Relaxed structures: R3m InSe(0001) on F-43m BAs(111)B

3 cells of InSe(0001) on 4 of BAs(111)B, with [1-100] along [10-1]; the film is strained by −2.9% and −2.9% in the plane and +2.0% along its normal. The learned potential PET-MAD placed the film on the substrate, for up to three pairs of terminations. DFT then relaxed up to 6 Å on each side of the interface, with the rest of the substrate held and the rest of the film rigid, and the same atoms of each slab alone.

The strained slab of R3m InSe(0001) alone (18 In and 18 Se atoms), relaxed in r2SCAN+rVV10:
36
Lattice="6.7606 0 0 -3.3803 5.8548 0 0 0 35.84" pbc="T T F"
Se 3.402 1.945 6.595
Se 0.022 3.897 6.595
Se -3.358 5.848 6.595
In -1.106 1.945 7.929
In 2.274 3.897 7.929
In -1.106 5.848 7.929
In -1.115 1.95 10.708
In 2.265 3.902 10.708
In -1.115 5.853 10.708
Se 0.01 -0.001 12.038
Se 3.391 1.951 12.038
Se 0.01 3.903 12.038
Se 4.518 0.004 15.192
Se 1.138 1.955 15.192
Se -2.242 3.907 15.192
In 0.011 0.003 16.525
In 3.391 1.955 16.525
In 0.011 3.906 16.525
In 3.39 1.95 19.307
In 0.01 3.902 19.307
In -3.37 5.854 19.307
Se 4.517 -0.001 20.641
Se 1.137 1.951 20.641
Se -2.243 3.903 20.641
Se 2.265 0.004 23.795
Se -1.116 1.955 23.795
Se 2.265 3.907 23.795
In 4.518 0.003 25.128
In 1.138 1.955 25.128
In -2.242 3.906 25.128
In 1.147 1.951 27.911
In -2.234 3.902 27.911
In 1.147 5.854 27.911
Se -1.106 1.949 29.245
Se 2.274 3.901 29.245
Se -1.106 5.853 29.245

The interface (32 As, 32 B, 18 In and 18 Se atoms), relaxed in r2SCAN+rVV10:
100
Lattice="6.7606 0 0 -3.3803 5.8548 0 0 0 60.48" pbc="T T F"
B 1.694 1.057 7.521
B 0.07 3.866 7.52
B 3.316 3.871 7.522
As -0.113 1.885 7.663
As 3.495 1.893 7.661
As -1.687 4.883 7.722
As 1.692 5.016 7.661
B -0.004 1.949 9.811
B 3.39 1.949 9.811
B 1.693 4.89 9.81
B -1.687 4.881 9.868
As -0.001 0.005 10.517
As 3.387 0.005 10.516
As -1.688 2.926 10.516
As 1.693 2.931 10.502
B 0 0 12.574
B 3.38 0 12.574
B -1.69 2.927 12.574
B 1.69 2.927 12.574
As 1.69 0.976 13.264
As 5.07 0.976 13.264
As 0 3.903 13.264
As 3.38 3.903 13.264
B 1.69 0.976 15.334
B 5.07 0.976 15.334
B 0 3.903 15.334
B 3.38 3.903 15.334
As 0 1.952 16.024
As 3.38 1.952 16.024
As -1.69 4.879 16.024
As 1.69 4.879 16.024
B 0 1.952 18.094
B 3.38 1.952 18.094
B -1.69 4.879 18.094
B 1.69 4.879 18.094
As 0 0 18.784
As 3.38 0 18.784
As -1.69 2.927 18.784
As 1.69 2.927 18.784
B 0 0 20.854
B 3.38 0 20.854
B -1.69 2.927 20.854
B 1.69 2.927 20.854
As 1.69 0.976 21.544
As 5.07 0.976 21.544
As 0 3.903 21.544
As 3.38 3.903 21.544
B 1.69 0.976 23.628
B 5.07 1.001 23.603
B -0.022 3.89 23.603
B 3.401 3.89 23.603
As 1.69 4.879 24.154
As 0.001 1.95 24.336
As 3.378 1.95 24.337
As -1.691 4.881 24.335
B 1.689 4.878 26.1
B -0.078 1.995 26.434
B 3.457 1.996 26.435
B -1.691 4.789 26.434
As 1.689 2.956 27.086
As 0.023 5.84 27.085
As 3.353 5.839 27.086
As -1.69 2.927 27.289
B 1.688 4.879 27.84
Se 1.657 0.968 30.643
Se 5.034 2.919 30.735
Se 1.656 4.873 30.753
In 3.88 0.982 32.048
In 0.532 2.888 32.043
In 3.935 4.89 32.045
In 3.902 0.966 34.822
In 0.533 2.914 34.819
In 3.911 4.878 34.82
Se 1.655 0.968 36.153
Se 5.036 2.919 36.153
Se 1.655 4.871 36.153
Se 6.163 0.972 39.307
Se 2.783 2.924 39.307
Se -0.598 4.875 39.307
In 1.656 0.971 40.639
In 5.036 2.923 40.639
In 1.656 4.875 40.639
In 1.655 0.967 43.422
In 5.035 2.919 43.422
In 1.655 4.87 43.422
Se 6.162 0.968 44.756
Se 2.782 2.919 44.756
Se -0.598 4.871 44.756
Se 3.909 0.972 47.91
Se 0.529 2.924 47.91
Se 3.909 4.875 47.91
In 6.163 0.971 49.243
In 2.783 2.923 49.243
In -0.598 4.875 49.243
In 6.172 0.967 52.026
In 2.792 2.919 52.026
In -0.589 4.87 52.026
Se 3.919 0.966 53.36
Se 0.539 2.918 53.36
Se 3.919 4.869 53.36
